Relaxed structures from a DFT study of acetylacetone (enol) adsorbed on bare monoclinic ZrO2(-111)

They can include metastable forms and reference structures, such as a clean host or a free molecule. Learned potentials proposed many of the starting structures, and made any amorphous part.

A slab (C5H8O74Zr36), relaxed in r2SCAN+rVV10 with the first 36 atoms held:
123
Lattice="11.9703 0 0 -4.9808 11.1149 0 0 0 30" pbc="T T F"
O 8.003 3.232 5
O 2.352 6.937 5
O -3.298 10.642 5
O 10.682 0.442 5.446
O 5.032 4.147 5.446
O -0.619 7.852 5.446
O 4.436 0.532 5.537
O -1.214 4.237 5.537
O 5.106 7.942 5.537
O 8.232 0.659 5.926
Zr 9.528 2.347 5.899
O 2.582 4.364 5.926
Zr 3.877 6.052 5.899
O -3.069 8.069 5.926
Zr -1.773 9.757 5.899
O 1.8 2.027 6.142
O 8.12 5.732 6.142
O 2.47 9.437 6.142
Zr 3.832 2.599 6.155
Zr -1.819 6.304 6.155
Zr 4.501 10.009 6.155
Zr 6.307 0.128 6.431
Zr 0.589 0.353 6.428
Zr 0.657 3.833 6.431
Zr 6.909 4.058 6.428
Zr 6.976 7.538 6.431
Zr 1.258 7.763 6.428
O 5.876 2.143 6.948
O 0.226 5.848 6.948
O 6.546 9.553 6.948
O -0.562 2.257 7.149
O 5.758 5.962 7.149
O 0.108 9.667 7.149
O 8.593 3.098 7.498
O 2.943 6.803 7.498
O -2.708 10.508 7.498
O 3.777 2.951 8.136
O -1.873 6.66 8.136
O 4.44 10.377 8.143
O 6.703 0.211 8.517
O 1.043 3.918 8.514
O 7.36 7.628 8.51
O 0.245 0.315 8.74
O 6.557 4.005 8.738
O 0.915 7.716 8.739
Zr 5.551 2.058 9.045
Zr -0.106 5.777 9.047
Zr 6.187 9.5 9.08
O 4.253 0.47 9.189
O -1.398 4.182 9.208
O 4.912 7.879 9.191
Zr -0.292 2.301 9.318
Zr 6.046 6.006 9.279
Zr 0.406 9.709 9.29
Zr 8.613 3.616 9.505
Zr 2.968 7.315 9.52
Zr -2.676 10.998 9.487
O 9.738 1.741 9.619
O 4.091 5.425 9.601
O -1.552 9.13 9.595
Zr 2.811 3.846 9.739
Zr -2.855 7.538 9.745
Zr 8.491 0.104 9.81
O 8.09 5.609 10.049
O 1.784 1.885 10.066
O 2.451 9.298 10.09
O 7.304 1.977 10.297
O 1.64 5.678 10.296
O -3.988 9.39 10.282
O 4.56 2.924 10.667
O -1.088 6.642 10.672
O 5.228 10.343 10.688
O 6.061 6.528 11.299
O 0.425 10.23 11.312
O -0.251 2.806 11.37
O 8.902 3.705 11.642
O -2.362 11.062 11.632
O 3.242 7.319 11.65
O 2.464 3.746 11.838
O -3.193 7.467 11.846
O 8.117 0.047 11.924
Zr 1.525 1.756 12.232
Zr 7.645 2.087 12.351
Zr 7.728 5.575 12.357
Zr 2.015 5.752 12.375
Zr 2.119 9.24 12.378
Zr -3.634 9.48 12.356
O 0.241 0.184 12.514
Zr 4.499 3.309 12.646
O 6.515 3.894 12.605
Zr -1.142 7.02 12.646
O 0.881 7.567 12.643
O 5.751 1.552 12.941
Zr -1.305 3.6 12.921
O 0.096 5.226 12.942
Zr 5.116 7.269 12.903
O 6.444 8.94 12.886
Zr 5.183 10.727 12.855
Zr -0.499 10.95 12.921
O 9.486 1.79 13.205
O 3.297 1.741 13.348
O 3.881 5.351 13.278
O -2.358 5.473 13.348
O -1.75 9.075 13.256
O 3.962 9.087 13.362
O 0.496 2.655 13.817
O 6.64 6.368 13.802
O 1.007 10.052 13.813
O 10.675 0.008 14.818
H 10.282 2.044 15.095
C 0.219 2.533 15.198
O -1.207 2.885 15.234
H 7.234 9.069 15.457
C 11.769 0.046 15.563
H 0.663 4.598 15.55
C 0.515 1.178 15.761
H 2.024 3.485 15.823
C 0.95 3.624 15.951
C 7.155 9.859 16.21
H 1.375 1.125 16.417
H -3.884 9.924 16.77
H 6.352 9.553 16.886
H 0.707 3.584 17.012

A slab (C5H8O74Zr36), relaxed in r2SCAN+rVV10 with the first 36 atoms held:
123
Lattice="11.9703 0 0 -4.9808 11.1149 0 0 0 30" pbc="T T F"
O 8.003 3.232 5
O 2.352 6.937 5
O -3.298 10.642 5
O 10.682 0.442 5.446
O 5.032 4.147 5.446
O -0.619 7.852 5.446
O 4.436 0.532 5.537
O -1.214 4.237 5.537
O 5.106 7.942 5.537
O 8.232 0.659 5.926
Zr 9.528 2.347 5.899
O 2.582 4.364 5.926
Zr 3.877 6.052 5.899
O -3.069 8.069 5.926
Zr -1.773 9.757 5.899
O 1.8 2.027 6.142
O 8.12 5.732 6.142
O 2.47 9.437 6.142
Zr 3.832 2.599 6.155
Zr -1.819 6.304 6.155
Zr 4.501 10.009 6.155
Zr 6.307 0.128 6.431
Zr 0.589 0.353 6.428
Zr 0.657 3.833 6.431
Zr 6.909 4.058 6.428
Zr 6.976 7.538 6.431
Zr 1.258 7.763 6.428
O 5.876 2.143 6.948
O 0.226 5.848 6.948
O 6.546 9.553 6.948
O -0.562 2.257 7.149
O 5.758 5.962 7.149
O 0.108 9.667 7.149
O 8.593 3.098 7.498
O 2.943 6.803 7.498
O -2.708 10.508 7.498
O 3.774 2.946 8.141
O -1.876 6.669 8.138
O 4.442 10.366 8.134
O 6.691 0.215 8.509
O 1.046 3.915 8.511
O 7.362 7.623 8.512
O 0.242 0.304 8.737
O 6.564 4.008 8.736
O 0.912 7.712 8.737
Zr 5.54 2.062 9.049
Zr -0.112 5.775 9.046
Zr 6.216 9.482 9.063
O 4.249 0.47 9.22
O -1.399 4.18 9.191
O 4.926 7.878 9.221
Zr -0.277 2.289 9.289
Zr 6.043 5.992 9.284
Zr 0.395 9.702 9.286
Zr 8.62 3.615 9.509
Zr 2.969 7.308 9.514
Zr -2.691 11.001 9.529
O 9.74 1.733 9.607
O 4.082 5.419 9.585
O -1.552 9.13 9.607
Zr 8.458 0.126 9.755
Zr 2.8 3.827 9.757
Zr -2.86 7.55 9.767
O 1.78 1.878 10.084
O 8.104 5.607 10.071
O 2.451 9.298 10.072
O 7.299 1.981 10.294
O 1.645 5.68 10.298
O -3.997 9.39 10.302
O 5.215 10.367 10.648
O 4.575 2.949 10.673
O -1.092 6.642 10.665
O -0.247 2.826 11.306
O 6.046 6.424 11.315
O 0.437 10.221 11.309
O 8.894 3.668 11.648
O 3.264 7.336 11.652
O -2.399 11.029 11.695
O 8.121 0.052 11.869
O 2.467 3.749 11.858
O -3.197 7.47 11.877
Zr 1.431 1.833 12.369
Zr 7.681 2.08 12.367
Zr 7.76 5.539 12.363
Zr 2.039 5.76 12.377
Zr 2.111 9.24 12.363
Zr -3.603 9.475 12.458
O 0.194 0.174 12.588
Zr -1.124 7.002 12.639
Zr 4.51 3.294 12.656
O 6.547 3.874 12.712
O 0.91 7.568 12.654
O 6.372 8.922 12.72
Zr 5.158 10.712 12.659
O 5.763 1.535 12.893
Zr -1.189 3.549 12.906
O 0.123 5.236 12.917
Zr 5.133 7.255 12.885
Zr -0.497 10.95 12.905
O -1.63 9.021 13.214
O 9.531 1.71 13.262
O 3.896 5.356 13.293
O 3.31 1.748 13.364
O -2.344 5.459 13.382
O 3.959 9.14 13.383
O 0.324 2.637 13.809
O 6.684 6.409 13.813
O 1.039 10.073 13.816
O -3.91 9.706 14.779
H 6.836 10.62 14.799
O 5.851 10.778 15.031
H 8.445 6.901 15.283
C 7.739 8.83 15.646
H 3.454 9.829 15.634
H -2.261 8.06 15.767
C 5.538 9.838 15.921
C -3.282 7.734 15.958
C 6.467 8.89 16.275
C 4.167 9.934 16.459
H 4.016 10.926 16.891
H 8.569 7.376 16.98
H 6.206 8.146 17.013
H 3.978 9.17 17.208

A slab (C5H8O74Zr36), relaxed in r2SCAN+rVV10 with the first 36 atoms held:
123
Lattice="11.9703 0 0 -4.9808 11.1149 0 0 0 30" pbc="T T F"
O 8.003 3.232 5
O 2.352 6.937 5
O -3.298 10.642 5
O 10.682 0.442 5.446
O 5.032 4.147 5.446
O -0.619 7.852 5.446
O 4.436 0.532 5.537
O -1.214 4.237 5.537
O 5.106 7.942 5.537
O 8.232 0.659 5.926
Zr 9.528 2.347 5.899
O 2.582 4.364 5.926
Zr 3.877 6.052 5.899
O -3.069 8.069 5.926
Zr -1.773 9.757 5.899
O 1.8 2.027 6.142
O 8.12 5.732 6.142
O 2.47 9.437 6.142
Zr 3.832 2.599 6.155
Zr -1.819 6.304 6.155
Zr 4.501 10.009 6.155
Zr 6.307 0.128 6.431
Zr 0.589 0.353 6.428
Zr 0.657 3.833 6.431
Zr 6.909 4.058 6.428
Zr 6.976 7.538 6.431
Zr 1.258 7.763 6.428
O 5.876 2.143 6.948
O 0.226 5.848 6.948
O 6.546 9.553 6.948
O -0.562 2.257 7.149
O 5.758 5.962 7.149
O 0.108 9.667 7.149
O 8.593 3.098 7.498
O 2.943 6.803 7.498
O -2.708 10.508 7.498
O 3.773 2.962 8.141
O -1.886 6.642 8.125
O 4.44 10.356 8.143
O 6.698 0.209 8.516
O 1.04 3.902 8.517
O 7.352 7.626 8.502
O 0.248 0.311 8.737
O 6.563 4.004 8.734
O 0.914 7.718 8.733
Zr 6.201 9.475 9.049
Zr 5.538 2.074 9.05
Zr -0.09 5.772 9.059
O 4.256 0.475 9.197
O 4.918 7.883 9.234
Zr -0.284 2.291 9.318
O -1.383 4.17 9.269
Zr 6.049 5.997 9.285
Zr 0.398 9.698 9.288
Zr 8.616 3.599 9.512
Zr 2.955 7.286 9.54
Zr -2.677 11.008 9.485
O 9.726 1.717 9.574
O 4.106 5.425 9.599
O -1.566 9.149 9.577
Zr -2.856 7.545 9.727
Zr 8.449 0.123 9.764
Zr 2.799 3.864 9.771
O 1.797 1.891 10.081
O 8.101 5.589 10.063
O 2.458 9.282 10.093
O 7.301 1.98 10.308
O 1.662 5.683 10.276
O -4.006 9.394 10.285
O -1.106 6.721 10.595
O 4.568 2.947 10.669
O 5.258 10.381 10.675
O 6.079 6.514 11.305
O 0.429 10.217 11.309
O -0.283 2.616 11.386
O -2.403 11.05 11.627
O 8.944 3.631 11.668
O 3.231 7.304 11.718
O -3.188 7.463 11.833
O 8.125 0.04 11.865
O 2.453 3.742 11.875
Zr 1.531 1.75 12.262
Zr 7.697 2.043 12.395
Zr 7.74 5.551 12.367
Zr 2.113 9.213 12.368
Zr -3.621 9.468 12.369
O -0.015 5.165 12.466
Zr 2.015 5.735 12.53
Zr 4.536 3.298 12.65
O 6.571 3.857 12.628
Zr -1.162 7.001 12.578
O 0.846 7.559 12.597
Zr 5.195 10.707 12.66
O 0.267 0.158 12.755
O 5.796 1.522 12.943
Zr -1.248 3.622 12.886
Zr 5.13 7.236 12.905
O 6.43 8.939 12.865
Zr -0.493 10.937 12.918
O 4.037 5.302 13.213
O -1.753 9.087 13.25
O 3.331 1.704 13.311
O 9.555 1.655 13.319
O -2.362 5.477 13.35
O 3.991 9.16 13.355
O 0.454 2.668 13.843
O 6.678 6.375 13.805
O 1.009 10.022 13.813
O 1.566 5.528 14.601
H -0.021 7.545 14.866
C 0.385 5.44 15.185
C 0.555 2.945 15.261
H 2.202 3.907 15.338
C -0.201 4.239 15.468
O 1.896 3.032 15.633
C -0.258 6.74 15.572
H 10.889 1.622 15.712
H -1.333 6.638 15.723
H 0.533 0.882 15.8
C -0.046 1.779 16.019
H -1.097 4.232 16.08
H 0.184 7.085 16.512
H -0.008 1.973 17.091

A slab (C5H8O74Zr36), relaxed in r2SCAN+rVV10 with the first 36 atoms held:
123
Lattice="11.9703 0 0 -4.9808 11.1149 0 0 0 30" pbc="T T F"
O 8.003 3.232 5
O 2.352 6.937 5
O -3.298 10.642 5
O 10.682 0.442 5.446
O 5.032 4.147 5.446
O -0.619 7.852 5.446
O 4.436 0.532 5.537
O -1.214 4.237 5.537
O 5.106 7.942 5.537
O 8.232 0.659 5.926
Zr 9.528 2.347 5.899
O 2.582 4.364 5.926
Zr 3.877 6.052 5.899
O -3.069 8.069 5.926
Zr -1.773 9.757 5.899
O 1.8 2.027 6.142
O 8.12 5.732 6.142
O 2.47 9.437 6.142
Zr 3.832 2.599 6.155
Zr -1.819 6.304 6.155
Zr 4.501 10.009 6.155
Zr 6.307 0.128 6.431
Zr 0.589 0.353 6.428
Zr 0.657 3.833 6.431
Zr 6.909 4.058 6.428
Zr 6.976 7.538 6.431
Zr 1.258 7.763 6.428
O 5.876 2.143 6.948
O 0.226 5.848 6.948
O 6.546 9.553 6.948
O -0.562 2.257 7.149
O 5.758 5.962 7.149
O 0.108 9.667 7.149
O 8.593 3.098 7.498
O 2.943 6.803 7.498
O -2.708 10.508 7.498
O 3.768 2.969 8.144
O -1.872 6.674 8.123
O 4.447 10.374 8.139
O 6.697 0.214 8.513
O 1.048 3.908 8.515
O 7.359 7.633 8.502
O 0.255 0.317 8.73
O 6.557 4.009 8.733
O 0.91 7.716 8.748
Zr 5.529 2.079 9.045
Zr 6.203 9.475 9.044
Zr -0.081 5.769 9.059
O 4.253 0.469 9.184
O -1.394 4.169 9.196
O 4.911 7.89 9.201
Zr -0.288 2.294 9.285
Zr 6.042 6.009 9.284
Zr 0.408 9.701 9.307
Zr 8.613 3.613 9.498
Zr -2.67 11.014 9.491
O 9.733 1.724 9.599
O 4.107 5.431 9.615
Zr 2.948 7.295 9.553
O -1.545 9.137 9.637
Zr -2.855 7.535 9.729
Zr 8.441 0.123 9.762
Zr 2.792 3.881 9.789
O 1.791 1.896 10.094
O 8.093 5.599 10.053
O 2.465 9.297 10.09
O 7.293 1.985 10.298
O 1.651 5.679 10.308
O -3.994 9.41 10.284
O -1.16 6.586 10.62
O 4.55 2.932 10.674
O 5.261 10.381 10.66
O -0.249 2.763 11.333
O 6.117 6.602 11.286
O 0.475 10.296 11.315
O 8.941 3.643 11.626
O -2.368 11.088 11.64
O 3.278 7.337 11.688
O -3.171 7.487 11.842
O 8.132 0.064 11.868
O 2.454 3.781 11.903
Zr 1.54 1.801 12.265
O 0.791 7.612 12.324
Zr 7.69 2.062 12.368
Zr 7.744 5.581 12.362
Zr 2.134 9.201 12.416
Zr -3.594 9.493 12.361
Zr 4.544 3.332 12.643
O 6.58 3.881 12.583
Zr 2.062 5.802 12.606
Zr -1.145 7.021 12.577
Zr 5.226 10.761 12.625
O 0.276 0.234 12.69
Zr -1.267 3.609 12.823
O 0.053 5.24 12.813
Zr 5.144 7.286 12.887
O 6.485 8.998 12.902
Zr -0.476 10.966 12.911
O 5.804 1.554 12.986
O 4.149 5.327 13.121
O 9.582 1.721 13.279
O -2.362 5.445 13.341
O -1.732 9.102 13.256
O 4.068 9.239 13.318
O 3.311 1.75 13.368
O 6.69 6.405 13.796
O 1.004 10.023 13.836
O 0.366 2.697 13.894
O 2.452 7.322 14.236
H 0.943 3.394 14.286
O 1.963 4.691 14.568
C 2.642 7.324 15.505
C 2.324 4.9 15.771
H 3.739 9.117 15.761
H 2.012 9.309 15.846
H 2.884 2.897 16.201
C 2.831 8.654 16.153
C 2.668 6.157 16.27
C 2.311 3.701 16.671
H 1.286 3.333 16.767
H 2.888 8.575 17.236
H 2.897 6.245 17.322
H 2.71 3.916 17.659

A slab (C5H8O74Zr36), relaxed in r2SCAN+rVV10 with the first 36 atoms held:
123
Lattice="11.9703 0 0 -4.9808 11.1149 0 0 0 30" pbc="T T F"
O 8.003 3.232 5
O 2.352 6.937 5
O -3.298 10.642 5
O 10.682 0.442 5.446
O 5.032 4.147 5.446
O -0.619 7.852 5.446
O 4.436 0.532 5.537
O -1.214 4.237 5.537
O 5.106 7.942 5.537
O 8.232 0.659 5.926
Zr 9.528 2.347 5.899
O 2.582 4.364 5.926
Zr 3.877 6.052 5.899
O -3.069 8.069 5.926
Zr -1.773 9.757 5.899
O 1.8 2.027 6.142
O 8.12 5.732 6.142
O 2.47 9.437 6.142
Zr 3.832 2.599 6.155
Zr -1.819 6.304 6.155
Zr 4.501 10.009 6.155
Zr 6.307 0.128 6.431
Zr 0.589 0.353 6.428
Zr 0.657 3.833 6.431
Zr 6.909 4.058 6.428
Zr 6.976 7.538 6.431
Zr 1.258 7.763 6.428
O 5.876 2.143 6.948
O 0.226 5.848 6.948
O 6.546 9.553 6.948
O -0.562 2.257 7.149
O 5.758 5.962 7.149
O 0.108 9.667 7.149
O 8.593 3.098 7.498
O 2.943 6.803 7.498
O -2.708 10.508 7.498
O 3.772 2.939 8.143
O -1.874 6.676 8.139
O 4.437 10.378 8.134
O 6.697 0.216 8.512
O 1.046 3.908 8.513
O 7.36 7.619 8.51
O 0.247 0.315 8.732
O 6.561 4.004 8.738
O 0.919 7.716 8.743
Zr -0.114 5.779 9.046
Zr 5.545 2.053 9.052
Zr 6.208 9.492 9.08
O 4.25 0.468 9.22
O -1.401 4.185 9.191
O 4.923 7.877 9.22
Zr -0.287 2.292 9.289
Zr 6.048 5.999 9.28
Zr 0.408 9.709 9.288
Zr 8.609 3.62 9.494
Zr 2.97 7.308 9.516
Zr -2.689 10.971 9.512
O 9.739 1.752 9.611
O 4.078 5.415 9.571
O -1.538 9.129 9.606
Zr 2.809 3.839 9.747
Zr 8.481 0.12 9.786
Zr -2.866 7.559 9.772
O 1.787 1.862 10.092
O 8.101 5.617 10.06
O 2.462 9.302 10.088
O 7.301 1.977 10.312
O 1.64 5.669 10.298
O -3.988 9.393 10.28
O 5.212 10.38 10.642
O 4.572 2.943 10.678
O -1.093 6.636 10.673
O -0.222 2.844 11.321
O 6.027 6.408 11.307
O 0.464 10.252 11.305
O 8.9 3.694 11.622
O 3.258 7.309 11.639
O -2.398 11.038 11.691
O 8.16 0.065 11.933
O 2.454 3.726 11.856
O -3.202 7.486 11.882
Zr 1.511 1.761 12.248
Zr 7.676 2.091 12.385
Zr 7.734 5.573 12.356
Zr 2.031 5.739 12.378
Zr 2.128 9.229 12.367
O 0.199 0.215 12.518
Zr -3.628 9.479 12.516
Zr -1.116 7.019 12.641
O 0.915 7.55 12.644
O 6.344 8.909 12.61
Zr 4.515 3.298 12.659
O 6.548 3.884 12.687
Zr -1.294 3.604 12.823
Zr 5.184 10.684 12.75
O 5.769 1.549 12.94
Zr 5.11 7.259 12.881
Zr -0.476 10.932 12.912
O 0.133 5.188 12.952
O -1.566 9.022 13.155
O 3.295 1.738 13.348
O 9.534 1.851 13.289
O 3.89 5.331 13.283
O -2.346 5.458 13.349
O 3.951 9.075 13.374
O 6.673 6.423 13.8
O 1.053 10.059 13.815
O 0.284 2.573 13.913
H -0.038 1.815 14.42
O -3.877 9.55 14.617
O 5.603 10.828 14.844
H 8.463 6.95 15.432
C 7.668 8.883 15.616
C 5.462 10.032 15.83
H 3.355 9.895 15.865
C -3.411 7.794 16.123
H -2.375 8.134 16.109
C 6.429 9.104 16.232
C 4.163 10.127 16.567
H 8.994 0.045 16.888
H 8.284 7.457 17.121
H 6.196 8.488 17.089
H 4.11 9.462 17.426

A slab (C5H8O74Zr36), relaxed in r2SCAN+rVV10 with the first 36 atoms held:
123
Lattice="11.9703 0 0 -4.9808 11.1149 0 0 0 30" pbc="T T F"
O 8.003 3.232 5
O 2.352 6.937 5
O -3.298 10.642 5
O 10.682 0.442 5.446
O 5.032 4.147 5.446
O -0.619 7.852 5.446
O 4.436 0.532 5.537
O -1.214 4.237 5.537
O 5.106 7.942 5.537
O 8.232 0.659 5.926
Zr 9.528 2.347 5.899
O 2.582 4.364 5.926
Zr 3.877 6.052 5.899
O -3.069 8.069 5.926
Zr -1.773 9.757 5.899
O 1.8 2.027 6.142
O 8.12 5.732 6.142
O 2.47 9.437 6.142
Zr 3.832 2.599 6.155
Zr -1.819 6.304 6.155
Zr 4.501 10.009 6.155
Zr 6.307 0.128 6.431
Zr 0.589 0.353 6.428
Zr 0.657 3.833 6.431
Zr 6.909 4.058 6.428
Zr 6.976 7.538 6.431
Zr 1.258 7.763 6.428
O 5.876 2.143 6.948
O 0.226 5.848 6.948
O 6.546 9.553 6.948
O -0.562 2.257 7.149
O 5.758 5.962 7.149
O 0.108 9.667 7.149
O 8.593 3.098 7.498
O 2.943 6.803 7.498
O -2.708 10.508 7.498
O 3.775 2.948 8.136
O -1.877 6.673 8.141
O 4.451 10.382 8.125
O 6.688 0.218 8.518
O 1.047 3.925 8.506
O 7.371 7.62 8.513
O 0.237 0.302 8.739
O 6.57 4.017 8.733
O 0.912 7.724 8.746
Zr 5.544 2.07 9.045
Zr -0.112 5.784 9.043
Zr 6.226 9.474 9.052
O 4.256 0.471 9.244
O -1.405 4.181 9.169
O 4.924 7.874 9.163
Zr -0.27 2.296 9.287
Zr 6.047 6.001 9.285
Zr 0.377 9.725 9.357
Zr 8.625 3.622 9.517
Zr 2.974 7.305 9.484
Zr -2.695 11.004 9.527
O 9.759 1.724 9.639
O 4.093 5.431 9.597
O -1.563 9.135 9.607
Zr 8.457 0.141 9.726
Zr 2.797 3.838 9.746
Zr -2.857 7.551 9.779
O 1.787 1.89 10.061
O 8.104 5.6 10.089
O 2.455 9.302 10.059
O 7.301 1.993 10.287
O 1.653 5.694 10.289
O -3.996 9.394 10.302
O 5.162 10.267 10.634
O 4.581 2.97 10.65
O -1.083 6.645 10.667
O -0.205 2.93 11.275
O 6.081 6.539 11.307
O 0.432 10.158 11.416
O 3.281 7.366 11.621
O 8.914 3.64 11.658
O -2.338 11.062 11.685
O 8.122 0.054 11.83
O 2.474 3.77 11.838
O -3.197 7.485 11.883
O 0.133 0.231 12.248
Zr 2.191 9.184 12.237
Zr 1.429 1.842 12.33
Zr 7.672 2.057 12.364
Zr 7.779 5.558 12.378
Zr 2.054 5.769 12.368
Zr -3.59 9.51 12.455
Zr 4.528 3.319 12.623
Zr -1.101 7.013 12.642
Zr 5.186 10.743 12.592
O 6.56 3.877 12.673
O 0.959 7.573 12.68
O 5.749 1.518 12.882
Zr -1.178 3.572 12.881
O 0.158 5.232 12.947
Zr 5.163 7.281 12.907
O 6.455 9.012 12.951
Zr -0.65 11.006 13.066
O -1.564 8.974 13.159
O 9.547 1.656 13.266
O 3.305 1.827 13.313
O 3.925 5.398 13.258
O 3.986 9.152 13.34
O -2.322 5.454 13.353
O 0.297 2.58 13.787
O 6.676 6.392 13.81
O 1.19 10.082 13.846
O -3.156 10.666 14.272
H 1.307 10.096 14.797
H 11.441 0.754 15.047
O 4.343 0.097 15.248
H 6.53 10.101 15.346
C 1.404 0.019 15.385
C 6.922 11.075 15.651
C 3.668 0.59 16.204
C 2.272 0.584 16.316
H 11.662 0.145 16.695
H 5.107 1.985 16.904
H 1.839 1.003 17.213
C 4.48 1.191 17.316
H 5.155 0.432 17.719
H 3.867 1.593 18.119
